Relaxed surfaces of Mn3PdGa8 (P4/mmm)

Miller indices refer to the conventional cell with roughly a = 6.0 Å, c = 5.5 Å. A slab's termination, or an adsorbate's site, needn't be the most stable one. Unless it was free, the lattice is the bulk crystal's, which may come from another functional.

A (101) slab (24 Ga, 9 Mn and 3 Pd atoms, net moment 7.8 μB), relaxed in r2SCAN with the first 12 atoms held:
36
Lattice="6.1279 0 0 0 8.1482 0 0 0 24.4058" pbc="T T F"
Mn 3.064 1.235 11.185
Ga 1.554 3.249 11.191
Ga 4.574 3.249 11.191
Pd 0 5.309 11.185
Ga 1.554 7.37 11.179
Ga 4.574 7.37 11.179
Ga 1.554 0.977 13.182
Ga 4.574 0.977 13.182
Mn 3.064 3.005 13.204
Ga 1.554 5.033 13.227
Ga 4.574 5.033 13.227
Mn 0 7.079 13.204
Mn 3.064 5.945 6.951
Ga 1.665 3.771 7.122
Ga 4.463 3.771 7.122
Ga 1.443 7.909 7.058
Ga 4.685 7.909 7.058
Pd 0 1.817 7.19
Ga 1.514 5.63 9.037
Ga 4.614 5.63 9.037
Ga 1.611 1.546 9.133
Ga 4.517 1.546 9.133
Mn 0 3.572 9.136
Mn 3.064 7.629 9.163
Pd 0 0.743 15.137
Mn 3.064 4.747 15.231
Ga 1.476 6.774 15.305
Ga 4.652 6.774 15.305
Ga 1.617 2.691 15.362
Ga 4.511 2.691 15.362
Ga 1.426 4.557 17.315
Ga 4.702 4.557 17.315
Mn 3.064 6.523 17.277
Ga 1.563 0.45 17.406
Ga 4.565 0.45 17.406
Mn 0 2.436 17.416
